Relaxed point defects in GeSnO4 (Cmmm)

Each is one defect in a periodic cell, named by the atoms that it adds and removes. Nearby atoms may have rearranged, and its site needn't be the most stable one. Unless it was free, the lattice is the bulk crystal's, which may come from another functional.

O in place of one Sn atom (Ge13O53Sn12, charge -2), loosely relaxed in r2SCAN:
78
Lattice="-6.4284 6.5444 3.0432 3.2142 3.2722 9.1296 3.2142 9.8166 0" pbc="T T T"
Ge 3.151 9.778 0.02
O -0.039 1.201 1.462
Sn 0.034 3.265 1.508
O 0.056 5.336 1.479
O 0.054 7.756 1.484
O 3.095 8.616 1.534
Sn -0.008 9.8 1.519
O -0.017 11.871 1.478
O -1.335 3.245 3.015
Ge -0.008 6.544 3.05
O 1.88 6.553 3.018
O -5.088 9.851 3.017
O 1.329 9.88 3.043
O -1.881 13.111 2.992
Ge -0.006 13.055 2.959
O 1.335 3.292 3.053
O -4.547 6.234 3.1
O -1.774 6.548 3.096
Ge -3.199 9.787 3.104
O -1.309 9.867 3.05
Ge 3.204 9.852 3.063
O -3.989 5.836 4.408
O 0.046 14.296 4.431
Sn -3.224 13.111 4.528
Sn -0.004 3.3 4.561
O 0.105 5.335 4.557
Sn 3.178 6.552 4.559
O 0.107 7.77 4.564
O 3.156 8.622 4.581
O -3.213 8.685 4.561
Sn 0.017 9.812 4.591
O -3.201 11.091 4.563
O 3.093 11.065 4.623
O -0.009 11.926 4.566
O -1.814 6.513 6.022
Ge -3.201 9.772 6.04
O 1.35 3.283 6.088
Ge -0.05 6.549 6.062
O 1.871 6.529 6.105
O 1.33 9.839 6.135
Ge 3.223 9.837 6.077
O -1.312 9.875 6.109
Ge -0.029 13.085 6.115
O 1.842 13.145 6.071
O -1.884 13.167 6.069
O -1.469 16.614 6.158
Sn 0.028 16.392 7.406
O 0.05 5.333 7.624
Sn 3.206 6.548 7.606
O 0.035 7.764 7.623
O 3.234 8.626 7.591
O -3.147 8.653 7.617
O -3.181 11.033 7.615
O 3.223 11.038 7.595
O -0.013 11.891 7.625
Sn 3.192 13.102 7.588
O -0.026 14.296 7.591
Sn -0.014 9.814 7.666
O -1.328 16.375 9.048
Ge -0.006 6.554 9.092
O 1.882 6.555 9.131
Ge -3.174 9.82 9.132
O 1.371 9.837 9.144
Ge 3.238 9.817 9.114
O 5.107 9.838 9.07
O -1.887 13.086 9.124
Ge -0.016 13.099 9.145
O 1.86 13.081 9.122
O 4.517 13.09 9.109
O 1.334 16.358 9.058
O -1.285 9.828 9.241
O 0.017 7.735 10.619
O 0.007 14.285 10.644
Sn -0.003 16.348 10.564
O -0.028 18.426 10.639
O -3.152 10.999 10.704
O 0 11.886 10.685
Sn 0.147 9.824 10.788

O in place of one Sn atom (Ge13O53Sn12, charge -4), loosely relaxed in r2SCAN:
78
Lattice="-6.4284 6.5444 3.0432 3.2142 3.2722 9.1296 3.2142 9.8166 0" pbc="T T T"
O -0.086 1.193 1.491
Sn 0.041 3.249 1.526
O 0.114 5.313 1.483
O 0.097 7.77 1.504
O 0.002 11.898 1.532
O 2.986 8.6 1.585
Sn 0.025 9.831 1.555
O -4.853 5.896 2.933
O -1.308 3.233 3.038
O 1.902 6.51 3.038
O -5.063 9.847 3.041
O -1.89 13.052 2.982
O 1.357 3.268 3.056
O -1.682 6.473 3.099
Ge 0.048 6.526 3.065
Ge -3.175 9.804 3.1
O -1.295 9.841 3.056
Ge 3.223 9.805 3.072
O 1.335 9.877 3.095
Ge -0.001 13.135 3.093
O -4.121 7.129 3.514
Sn -3.182 13.141 4.541
Sn 0.001 3.293 4.567
O 0.15 5.324 4.601
Sn 3.19 6.538 4.58
O 0.151 7.758 4.602
O 3.118 8.594 4.621
O -3.084 8.747 4.596
Sn 0.005 9.783 4.634
O 3.177 11.039 4.617
O -3.188 11.116 4.577
O -0.019 11.819 4.595
O 0.003 14.215 4.567
O -1.779 6.554 6.046
Ge -0.01 13.127 6.041
O 1.339 3.313 6.083
Ge -0.023 6.546 6.105
O 1.895 6.525 6.137
Ge -3.172 9.813 6.066
Ge 3.224 9.817 6.096
O -1.893 13.102 6.117
O 1.884 13.065 6.095
O -1.452 16.315 6.061
O -1.287 9.849 6.188
O 1.347 9.832 6.175
Sn -0.001 16.362 7.362
O 3.228 4.455 7.644
Sn 3.234 6.536 7.63
O -3.196 8.626 7.604
O 3.231 8.616 7.627
O -3.178 11.017 7.636
O 3.234 11.023 7.619
O 0.012 11.895 7.637
Sn 3.202 13.098 7.598
O 0.026 14.28 7.599
O 0.053 5.339 7.656
O 0.072 7.77 7.674
Sn 0.025 9.832 7.74
O -1.337 16.3 9.038
O 1.901 6.543 9.15
Ge -3.186 9.78 9.136
O 5.117 9.829 9.085
O -1.872 13.09 9.138
Ge 0.018 13.1 9.132
O 1.898 13.1 9.145
O 4.508 13.113 9.119
O 1.336 16.376 9.058
Ge -0.003 6.566 9.158
O 1.371 9.845 9.238
Ge 3.243 9.818 9.156
Ge 6.334 13.072 9.152
O -1.301 9.812 9.274
O 0.047 11.929 10.649
O 0.013 14.297 10.647
Sn -0.009 16.348 10.557
O -0.204 18.383 10.551
O 0.058 7.748 10.672
Sn 0.078 9.855 10.94

O in place of one Sn atom (Ge13O53Sn12, charge +1, atomic moments summing to 0.8 μB), loosely relaxed in r2SCAN:
78
Lattice="-6.4284 6.5444 3.0432 3.2142 3.2722 9.1296 3.2142 9.8166 0" pbc="T T T"
O -0.071 1.21 1.507
Sn -0.006 3.308 1.523
O 0.026 5.355 1.489
O 0.027 7.763 1.484
O 3.103 8.62 1.507
Sn -0.114 9.804 1.516
O -0.023 11.88 1.494
O -1.339 3.232 3.037
O 1.352 3.27 3.027
Ge -0.018 6.552 3.038
O 1.869 6.551 3.02
Ge 3.042 9.826 3.001
O 1.238 9.854 3.026
Ge -0.012 13.041 2.987
O -1.882 13.124 3.023
O -1.818 6.579 3.128
O -5.097 9.819 3.052
Ge -3.227 9.82 3.07
O -1.368 9.842 3.08
O -4.556 6.486 3.38
Sn 3.191 6.541 4.542
O 3.242 8.634 4.481
O 3.277 11.011 4.474
Sn -3.232 13.087 4.537
Sn 0.021 3.286 4.551
O 0.08 5.33 4.554
O -3.863 6.386 4.555
O 0.095 7.755 4.561
O -3.25 8.677 4.594
Sn -0.019 9.788 4.601
O -3.213 11.052 4.574
O -0.02 11.877 4.559
O 0.16 14.182 4.555
O -1.352 16.299 5.751
O -1.818 6.576 5.979
Ge 3.257 9.825 6.043
O 1.367 3.256 6.096
Ge -0.009 6.544 6.058
O 1.885 6.54 6.09
Ge -3.196 9.83 6.101
O -1.321 9.848 6.124
O 1.368 9.846 6.084
Ge -0.022 13.037 6.121
O 1.87 13.029 6.057
O -1.887 13.125 6.061
Sn 0.147 16.362 7.477
O 0.004 5.341 7.602
Sn 3.213 6.561 7.606
O 0.035 7.756 7.618
O -3.192 8.606 7.594
O 3.258 8.626 7.566
Sn 0.021 9.806 7.649
O -3.18 11.012 7.638
O 3.261 11.025 7.562
O -0.03 11.879 7.623
Sn 3.176 13.092 7.577
O -0.016 14.301 7.557
O 3.265 4.465 7.681
O -1.28 16.37 9
Ge 0.009 6.556 9.105
O 1.877 6.551 9.129
O 1.38 9.837 9.131
Ge 3.243 9.831 9.099
O 5.106 9.827 9.081
O -1.894 13.093 9.115
Ge -0.04 13.092 9.14
O 1.818 13.08 9.097
O 4.445 13.109 9.129
Ge 6.246 13.097 9.149
O 1.36 16.379 9.107
Ge -3.169 9.811 9.156
O -1.281 9.809 9.239
O -0.008 14.286 10.64
Sn -0.003 16.357 10.594
O 0.006 7.759 10.677
O -0.028 11.875 10.695
O 0.034 18.448 10.711
Sn 0.159 9.818 10.758

O in place of one Sn atom (Ge13O53Sn12, charge -1, atomic moments summing to 0.9 μB), loosely relaxed in r2SCAN:
78
Lattice="-6.4284 6.5444 3.0432 3.2142 3.2722 9.1296 3.2142 9.8166 0" pbc="T T T"
Ge 3.121 9.794 0.031
O -0.037 1.201 1.48
Sn 0.015 3.279 1.517
O 0.059 5.343 1.48
O 0.048 7.76 1.486
O 3.151 8.612 1.523
Sn -0.033 9.8 1.522
O -0.006 11.871 1.472
Ge -0.02 13.061 2.928
O -1.363 3.301 3.034
Ge 0.009 6.552 3.041
O 1.888 6.568 3.014
O -5.099 9.844 3.032
O 1.314 9.889 3.039
O -1.885 13.082 2.981
O 1.324 3.271 3.052
O -1.769 6.559 3.053
Ge -3.216 9.783 3.12
Ge 3.176 9.83 3.055
O -1.323 9.891 3.058
O -4.477 6.243 3.153
O -3.651 5.985 4.317
O -0.159 14.392 4.438
O 0.1 5.339 4.545
Sn -3.209 13.095 4.533
Sn -0.001 3.303 4.565
Sn 3.169 6.54 4.565
O 0.095 7.773 4.562
O 3.142 8.619 4.581
O -3.214 8.67 4.574
Sn 0.003 9.823 4.583
O -3.216 11.081 4.574
O 3.147 11.054 4.581
O -0.014 12.009 4.571
O -1.824 6.478 6.009
Ge -3.208 9.774 6.044
O 1.349 3.27 6.097
Ge -0.051 6.543 6.051
O 1.866 6.521 6.111
Ge 3.226 9.833 6.071
O -1.314 9.895 6.106
O 1.329 9.879 6.113
O -1.88 13.142 6.093
O 1.828 13.155 6.067
O -1.46 16.453 6.123
Ge -0.033 13.037 6.197
Sn 0.056 16.378 7.423
O 0.043 5.33 7.62
Sn 3.205 6.55 7.613
O 0.02 7.753 7.605
O -3.162 8.634 7.607
O 3.236 8.629 7.582
O -3.196 11.018 7.622
O 3.229 11.037 7.585
Sn 3.182 13.101 7.589
O -0.025 14.283 7.619
Sn -0.011 9.794 7.65
O -0.01 11.869 7.662
O -1.323 16.381 9.033
Ge -0.008 6.547 9.083
O 1.875 6.56 9.132
Ge -3.177 9.814 9.137
O 1.377 9.828 9.122
Ge 3.247 9.819 9.109
O 5.111 9.848 9.077
O -1.896 13.075 9.128
O 1.849 13.077 9.125
O 4.502 13.084 9.118
O 1.335 16.353 9.067
O -1.289 9.822 9.226
Ge -0.027 13.097 9.177
O 0.004 7.742 10.607
Sn -0.011 16.346 10.565
Sn 0.149 9.827 10.74
O -3.144 10.995 10.721
O -0.006 11.882 10.698
O -0.01 14.282 10.658
O 0.013 18.434 10.671

O in place of one Sn atom (Ge13O53Sn12, charge -3, atomic moments summing to 0.9 μB), loosely relaxed in r2SCAN:
78
Lattice="-6.4284 6.5444 3.0432 3.2142 3.2722 9.1296 3.2142 9.8166 0" pbc="T T T"
O -0.103 1.216 1.493
Sn 0.047 3.263 1.514
O 0.067 5.333 1.48
O 0.067 7.764 1.475
O 3.112 8.63 1.481
Sn -0.017 9.823 1.536
O -0.01 11.897 1.528
O -1.308 3.235 3.013
Ge 0.007 6.539 3.047
O 1.886 6.558 3.013
O -4.669 6.782 2.97
O -5.094 9.829 3.009
O 1.335 9.809 3.043
Ge 3.214 9.837 3.046
O -1.871 13.113 3.004
O 1.341 3.284 3.062
O -1.753 6.573 3.084
Ge -3.201 9.786 3.097
O -1.319 9.82 3.053
Ge 0.019 13.085 3.094
O -4.098 6.076 4.066
Sn -3.195 13.124 4.533
Sn -0.019 3.287 4.568
O 0.111 5.322 4.567
Sn 3.184 6.539 4.558
O 0.117 7.742 4.574
O 3.161 8.604 4.587
O -3.22 8.689 4.561
Sn 0.018 9.759 4.597
O 3.117 11.04 4.603
O -3.207 11.092 4.559
O -0.019 11.783 4.576
O 0.129 14.136 4.589
O -1.798 6.537 6.033
Ge -3.198 9.767 6.039
O 1.346 3.251 6.08
Ge -0.042 6.536 6.084
O 1.867 6.546 6.101
O -1.314 9.819 6.124
O 1.343 9.804 6.147
Ge 3.229 9.827 6.074
O 1.888 13.036 6.111
O -1.891 13.116 6.089
Ge -0.005 13.075 6.068
O -1.456 16.494 6.117
Sn 0.018 16.36 7.387
O 3.152 4.487 7.589
O 0.054 5.334 7.644
Sn 3.19 6.557 7.608
O -3.168 8.631 7.612
O 3.245 8.621 7.6
O -3.186 11.021 7.608
O 3.244 11.024 7.604
O -0.012 11.882 7.623
Sn 3.204 13.096 7.596
O -0.001 14.276 7.596
O 0.047 7.761 7.658
Sn -0.01 9.815 7.672
Ge -0.009 6.563 9.146
Ge -3.186 9.815 9.117
Ge 3.251 9.823 9.12
O 5.119 9.828 9.079
O -1.89 13.087 9.129
Ge -0.011 13.101 9.132
O 1.87 13.09 9.128
O 4.498 13.101 9.12
Ge 6.324 13.104 9.12
O -1.319 16.363 9.053
O 1.336 16.364 9.066
O 1.878 6.574 9.153
O -1.296 9.834 9.234
O 1.377 9.831 9.15
O 0.009 14.291 10.646
Sn 0.008 16.354 10.575
O -0.022 18.436 10.644
O -0.007 7.765 10.694
O 0.021 11.903 10.656
Sn 0.148 9.838 10.792

Ge in place of one O atom (Ge14O51Sn13, charge +2), loosely relaxed in r2SCAN:
78
Lattice="-6.4284 6.5444 3.0432 3.2142 3.2722 9.1296 3.2142 9.8166 0" pbc="T T T"
O 0.04 5.396 1.49
O 0.026 7.762 1.529
Sn 0.073 3.406 1.584
Sn -0.072 9.803 1.56
O -0.043 11.877 1.573
O -0.093 1.362 1.782
O -1.799 6.521 3.037
O -5.107 9.733 3.037
Ge -3.215 9.767 3.039
O 1.347 9.752 3.025
Ge 0.089 13.092 3.036
O -1.878 13.445 3.012
Ge -2.213 15.521 3.025
O 1.401 3.329 3.073
O -1.293 3.401 3.075
O 1.893 6.531 3.054
Ge 0.055 6.573 3.077
O -1.355 9.783 3.082
Ge 3.235 9.808 3.089
O -3.245 8.577 4.539
O -3.208 10.98 4.528
O -0.027 11.894 4.503
Sn 0.058 3.27 4.583
O 0.058 5.347 4.595
Sn -3.087 6.534 4.576
O -0.001 7.753 4.574
O 3.248 8.616 4.568
Sn 0.039 9.813 4.563
O 3.21 11.021 4.576
Sn -3.222 13.006 4.586
O -0.002 14.295 4.567
O -3.069 15.064 4.682
O 1.86 13.071 6.039
O -1.3 16.399 6.045
O 1.352 3.194 6.121
Ge 0.052 6.549 6.09
O -1.819 6.556 6.115
O 1.903 6.675 6.064
Ge -3.172 9.795 6.09
O -1.313 9.784 6.074
O 1.352 9.818 6.098
Ge 3.214 9.845 6.076
O -1.861 12.99 6.075
Ge -0.007 13.071 6.076
O 3.136 4.635 7.348
O 0.035 5.319 7.59
Sn 3.259 6.681 7.551
O -3.178 8.599 7.591
O 3.237 8.672 7.645
Sn 0.01 9.799 7.616
O -3.181 11.009 7.59
O 3.232 11.037 7.609
O 0.016 11.868 7.594
Sn -3.184 13.078 7.601
Sn 3.128 13.079 7.582
O 0.012 14.275 7.574
Sn 0.002 16.343 7.587
O 0.092 7.714 7.665
Ge 2.769 4.193 9.13
O 1.988 6.15 9.142
Ge -0.024 6.48 9.115
Ge -3.195 9.811 9.074
O -1.309 9.826 9.142
O 1.365 9.842 9.132
Ge 3.233 9.893 9.135
O 5.123 9.852 9.128
Ge -0.002 13.058 9.098
O 1.837 13.075 9.142
O 4.424 13.134 9.136
O -1.835 13.158 9.102
O -1.348 16.344 9.101
O 1.34 16.259 9.113
O 0.135 18.336 10.512
O 0.13 7.695 10.575
Sn -0.036 16.277 10.606
Sn 0.063 9.785 10.66
O -0.026 11.851 10.67
O 0.008 14.253 10.683

Ge in place of one O atom (Ge14O51Sn13, charge +4), loosely relaxed in r2SCAN:
78
Lattice="-6.4284 6.5444 3.0432 3.2142 3.2722 9.1296 3.2142 9.8166 0" pbc="T T T"
O 1.83 6.322 0.145
Ge -1.05 2.085 1.5
Sn 1.309 4.502 1.527
O -0.352 5.436 1.536
O 0.024 7.753 1.534
O 3.18 8.761 1.527
Sn -0.079 9.75 1.484
O 0.189 11.832 1.522
O 1.833 6.31 2.924
O -1.352 3.22 2.955
O 1.404 3.186 3.008
Ge -3.118 9.658 2.954
O 1.37 9.883 2.993
O -1.89 13.076 2.992
O -4.646 6.593 3.07
O -1.974 6.624 3.059
Ge -0.133 6.629 3.097
O -5.031 9.755 3.066
O -1.296 9.801 3.056
Ge -0.024 13.142 3.08
Ge 3.208 9.667 3.242
Sn -0.011 3.242 4.485
O -0.051 5.337 4.513
Sn 3.172 6.412 4.598
Sn -3.273 6.54 4.586
O 0.051 7.762 4.558
O 3.124 8.498 4.627
O -3.17 8.6 4.559
Sn 0.067 9.848 4.565
O -3.137 11.03 4.557
O 3.196 10.966 4.6
O -0.047 11.906 4.558
Sn -3.066 13.266 4.576
O -0.062 14.3 4.564
O 1.314 3.248 6.032
O 1.87 13.073 6.026
O -1.899 6.548 6.072
Ge -0.019 6.519 6.079
O 1.85 6.476 6.114
O -1.299 9.782 6.055
O 1.345 9.834 6.122
O -1.889 13.145 6.145
Ge 0.012 13.067 6.098
O -1.404 16.395 6.1
Ge -3.103 9.644 6.153
Ge 3.195 9.779 6.153
O 3.176 4.42 7.58
O -0.04 5.349 7.597
O -0.012 7.75 7.594
O -3.204 8.519 7.632
Sn -0.04 9.816 7.612
O -3.192 10.926 7.581
O 3.273 11.031 7.634
O -0.047 11.871 7.585
Sn 3.19 13.118 7.556
O -0.003 14.256 7.596
Sn 0.009 16.287 7.619
Sn 3.185 6.517 7.672
O 3.169 8.603 7.684
Ge -0.065 6.601 9.068
O -1.391 9.746 9.133
Ge -3.253 9.761 9.097
O 1.257 9.89 9.129
Ge 3.078 9.91 9.107
Ge -0.043 13.042 9.095
O 1.853 13.058 9.084
O 4.544 13.135 9.128
O -1.375 16.256 9.127
O 1.838 6.503 9.201
O -1.914 13.049 9.168
O 1.316 16.267 9.173
O 0.015 11.819 10.607
O 0.03 14.204 10.648
O -0.078 18.312 10.62
O -0.062 7.714 10.657
Sn -0.074 9.767 10.655
Sn -0.078 16.232 10.66
Ge -0.038 19.505 12.002

Ge in place of one O atom (Ge14O51Sn13, charge +6), loosely relaxed in r2SCAN:
78
Lattice="-6.4284 6.5444 3.0432 3.2142 3.2722 9.1296 3.2142 9.8166 0" pbc="T T T"
Sn 0.644 3.771 1.535
O -0.121 5.502 1.536
O 0.106 7.78 1.542
Sn -0.583 9.576 1.5
Ge 1.619 11.49 1.52
O -0.128 11.805 1.543
O -1.141 2.986 2.76
O 1.495 10.1 2.824
O -4.526 6.603 3.036
O -1.846 6.611 3.043
O -5.038 9.53 2.954
Ge -3.196 9.765 3.046
O -1.952 13.114 3.048
O 1.428 3.011 3.131
Ge 0.015 6.602 3.123
O 1.88 6.551 3.063
Ge -0.147 13.19 3.102
O -1.349 9.992 3.222
Ge 3.324 9.59 3.252
Sn -0.02 3.173 4.543
O -0.006 5.306 4.512
O 0.101 11.952 4.506
O 0.056 14.33 4.529
Sn -3.145 6.566 4.569
O 0.056 7.811 4.56
O 3.159 8.49 4.645
O -3.147 8.611 4.57
Sn 0.147 9.889 4.572
O 3.216 10.918 4.611
O -3.538 10.985 4.553
Sn -3.255 13.119 4.585
O -3.134 15.303 4.559
O 1.364 3.236 6.042
O -1.276 9.899 6.028
O -1.871 13.09 6.034
O -1.829 6.536 6.105
Ge 0.03 6.541 6.07
O 1.879 6.479 6.08
Ge -3.1 9.729 6.119
O 1.382 9.839 6.133
Ge 0.028 13.105 6.084
O 1.905 13.124 6.076
O -1.336 16.442 6.054
Ge 3.228 9.788 6.172
O 3.193 4.371 7.575
Sn 3.145 6.448 7.628
O 0.081 7.785 7.621
O -3.085 8.566 7.616
Sn -0.016 9.866 7.611
O -3.182 10.952 7.573
O 3.291 11.074 7.648
O -0.028 11.913 7.578
Sn -3.172 12.972 7.612
Sn 3.304 13.167 7.57
O -0.088 14.309 7.561
Sn 0.002 16.35 7.605
O 0.086 5.4 7.66
O 3.214 8.562 7.694
O 1.835 13.224 8.931
Ge -0.073 13.109 9.048
Ge -0.14 6.668 9.057
Ge -3.189 9.778 9.069
O 1.355 9.883 9.108
Ge 3.199 9.882 9.093
O -1.363 16.272 9.114
O -1.311 9.802 9.169
O 5.064 9.813 9.162
O -1.894 12.992 9.185
O 1.293 16.321 9.156
O 2.042 6.276 9.405
O 4.693 13.383 9.361
Sn 0.065 9.828 10.643
O 0.324 11.913 10.635
Sn -0.086 16.249 10.648
O -0.048 18.311 10.578
O 0.032 7.699 10.66
O 0.027 14.229 10.654
Ge 0.112 19.41 11.971

Ge in place of one O atom (Ge14O51Sn13, charge -2), loosely relaxed in r2SCAN:
78
Lattice="-6.4284 6.5444 3.0432 3.2142 3.2722 9.1296 3.2142 9.8166 0" pbc="T T T"
Sn 0.001 3.344 1.529
O 0.067 5.361 1.484
O 0.04 7.759 1.514
Sn -0.009 9.79 1.547
O 0.079 11.807 1.517
O -0.161 1.314 1.694
O 1.328 3.278 3.041
O -1.759 6.541 3.036
O 1.872 6.496 3.048
O -5.094 9.711 3.029
Ge -3.204 9.845 3.017
O -1.837 12.699 3.039
Ge 0.034 13.001 3.049
O -1.325 3.349 3.053
Ge -4.949 5.571 3.131
Ge 0.034 6.539 3.072
O 1.323 9.744 3.075
O -1.342 9.804 3.057
Ge 3.213 9.793 3.139
Sn -3.221 6.606 4.544
O -3.293 11.032 4.548
Sn -0.018 3.27 4.562
O 0.039 5.333 4.603
O 0.008 7.741 4.597
O 3.204 8.597 4.642
O -3.166 8.678 4.555
Sn 0.007 9.778 4.587
O 3.156 11.017 4.623
O 0.09 11.798 4.573
Sn -3.183 13.075 4.571
O 0.055 14.158 4.615
O -3.19 15.062 4.88
O 1.31 3.289 6.04
O -1.878 6.529 6.077
Ge 0.004 6.536 6.091
O 1.875 6.632 6.072
Ge -3.215 9.832 6.051
O -1.33 9.85 6.09
O 1.352 9.772 6.126
Ge 3.228 9.814 6.115
O -1.852 12.944 6.103
Ge 0.022 13.027 6.093
O 1.892 13.064 6.106
O -1.365 16.462 6.195
O 3.079 4.597 7.407
O -3.2 8.608 7.515
O 0.031 5.322 7.591
Sn 3.244 6.625 7.562
O 0.011 7.723 7.623
Sn 0.013 9.803 7.626
O -3.264 11.025 7.557
O 3.216 11.025 7.623
O 0.06 11.872 7.621
Sn -3.218 13.084 7.595
Sn 3.225 13.08 7.589
O 0.003 14.277 7.591
Sn 0.003 16.35 7.617
O 3.234 8.642 7.661
Ge -3.223 9.783 9.014
O -1.365 9.886 9.045
Ge 3.042 3.809 9.094
O 1.933 6.42 9.094
Ge 0.031 6.488 9.12
O 5.127 9.899 9.132
O -1.86 13.089 9.094
Ge 0.019 13.11 9.116
O 1.898 13.112 9.125
O 4.53 13.094 9.125
O -1.345 16.259 9.138
O 1.37 16.258 9.114
O 1.344 9.811 9.166
Ge 3.229 9.858 9.151
O -0.124 18.351 10.304
O 0.123 7.622 10.587
O 0.045 11.942 10.624
O -0.056 14.316 10.639
Sn 0.034 16.392 10.647
Sn -0.031 9.835 10.688

Ge in place of one O atom (Ge14O51Sn13, charge +3, atomic moments summing to 0.8 μB), loosely relaxed in r2SCAN:
78
Lattice="-6.4284 6.5444 3.0432 3.2142 3.2722 9.1296 3.2142 9.8166 0" pbc="T T T"
O 0.013 5.407 1.498
O 0.011 7.765 1.533
Sn 0.103 3.424 1.582
Sn -0.084 9.803 1.56
O -0.034 11.881 1.56
O 0.004 1.333 1.709
O -1.834 6.531 3.037
O -5.097 9.761 3.035
Ge -3.209 9.768 3.042
O 1.359 9.788 3.006
Ge 0.112 13.082 3.032
O -1.882 13.431 3.01
Ge -2.159 15.409 3.028
O -1.271 3.349 3.057
O 1.41 3.326 3.081
O 1.884 6.534 3.058
Ge 0.043 6.577 3.079
O -1.352 9.79 3.088
Ge 3.241 9.797 3.084
O -3.25 8.575 4.541
O -3.21 10.976 4.536
O -0.029 11.903 4.503
O -0.007 14.312 4.537
Sn 0.066 3.272 4.587
O 0.033 5.351 4.587
Sn -3.062 6.548 4.605
O 0.002 7.752 4.575
O 3.234 8.612 4.562
Sn 0.049 9.817 4.558
O 3.224 11.023 4.561
Sn -3.242 12.995 4.587
O -3.109 15.083 4.625
O 1.854 13.081 6.027
O -1.299 16.368 6.041
O 1.36 3.236 6.135
Ge 0.059 6.544 6.099
O -1.809 6.559 6.142
O 1.912 6.615 6.079
Ge -3.164 9.795 6.099
O -1.312 9.78 6.066
O 1.352 9.822 6.092
Ge 3.207 9.851 6.068
O -1.87 13.028 6.062
Ge -0.013 13.075 6.071
O 3.225 4.606 7.423
O 0.034 5.317 7.61
Sn 3.276 6.7 7.554
O -3.184 8.594 7.6
O 3.232 8.681 7.637
Sn 0.001 9.8 7.603
O -3.165 11.006 7.605
O 3.234 11.045 7.602
O 0.007 11.869 7.588
Sn -3.185 13.074 7.599
Sn 3.11 13.08 7.578
O 0.015 14.275 7.574
Sn -0.006 16.339 7.598
O 0.104 7.713 7.67
Ge 2.68 4.267 9.13
O 1.993 6.149 9.147
Ge -0.046 6.493 9.121
Ge -3.194 9.797 9.082
O 5.109 9.837 9.133
O 1.366 9.851 9.109
Ge 3.227 9.902 9.129
O -1.837 13.147 9.1
Ge -0.003 13.059 9.092
O 1.836 13.074 9.141
O 4.433 13.101 9.134
O -1.358 16.349 9.1
O 1.324 16.292 9.131
O -1.311 9.795 9.151
O 0.117 7.71 10.594
Sn 0.084 9.803 10.634
Sn -0.062 16.266 10.609
O 0.09 18.354 10.57
O -0.029 11.85 10.672
O 0.01 14.248 10.679

Ge in place of one O atom (Ge14O51Sn13, charge +5, atomic moments summing to 0.8 μB), loosely relaxed in r2SCAN:
78
Lattice="-6.4284 6.5444 3.0432 3.2142 3.2722 9.1296 3.2142 9.8166 0" pbc="T T T"
O 1.842 6.302 0.147
Ge -1.251 2.051 1.509
Sn 1.302 4.456 1.526
O -0.335 5.43 1.536
O 0.082 7.746 1.534
O 3.204 8.772 1.525
Sn -0.104 9.709 1.48
O 0.099 11.837 1.534
O -1.361 3.169 2.949
O 1.85 6.292 2.933
O 1.445 10.038 2.924
O 1.416 3.164 3.011
O -1.94 6.637 3.049
Ge -3.099 9.648 2.954
O -1.903 13.121 3.002
O -4.61 6.579 3.067
Ge -0.101 6.619 3.099
O -5.018 9.728 3.059
O -1.267 9.787 3.075
Ge -0.059 13.173 3.108
Ge 3.264 9.634 3.266
Sn 0.011 3.229 4.484
O -0.044 5.33 4.509
O 0.102 7.776 4.539
O -3.135 11.02 4.549
Sn -3.226 6.546 4.579
O 3.102 8.485 4.631
O -3.158 8.599 4.556
Sn 0.106 9.864 4.564
O 3.24 10.953 4.605
O -0.052 11.916 4.559
Sn -3.078 13.258 4.593
O -0.017 14.314 4.573
O 1.337 3.265 6.036
O -1.275 9.773 6.044
O 1.895 13.057 6.025
Ge 0.008 6.521 6.068
O 1.872 6.452 6.119
O -1.87 6.569 6.077
O 1.372 9.863 6.123
Ge 0.033 13.071 6.106
O -1.871 13.169 6.141
O -1.371 16.387 6.09
Ge -3.079 9.64 6.15
Ge 3.216 9.789 6.169
O -0.042 5.363 7.601
O 0.03 7.761 7.584
O -3.191 8.518 7.629
Sn -0.025 9.827 7.606
O -3.16 10.92 7.573
O -0.041 11.875 7.588
Sn -3.232 12.947 7.637
Sn 3.223 13.141 7.554
O 0.028 14.26 7.598
Sn 0.022 16.289 7.621
Sn 3.206 6.501 7.674
O 3.173 8.597 7.691
O 3.327 11.047 7.659
Ge -0.095 6.636 9.045
O -1.368 9.721 9.135
Ge -3.229 9.763 9.082
O 1.283 9.9 9.12
Ge 3.102 9.898 9.11
Ge -0.03 13.043 9.091
O 1.884 13.05 9.064
O -1.367 16.224 9.124
O 1.836 6.449 9.215
O -1.896 13.053 9.168
O 4.632 13.314 9.217
O 1.311 16.295 9.178
Sn -0.038 9.772 10.647
O -3.208 10.945 10.619
O 0.051 11.818 10.601
O -0.105 18.29 10.608
O -0.035 7.71 10.658
O 0.073 14.193 10.652
Sn -0.084 16.209 10.662
Ge 0.024 19.455 11.968
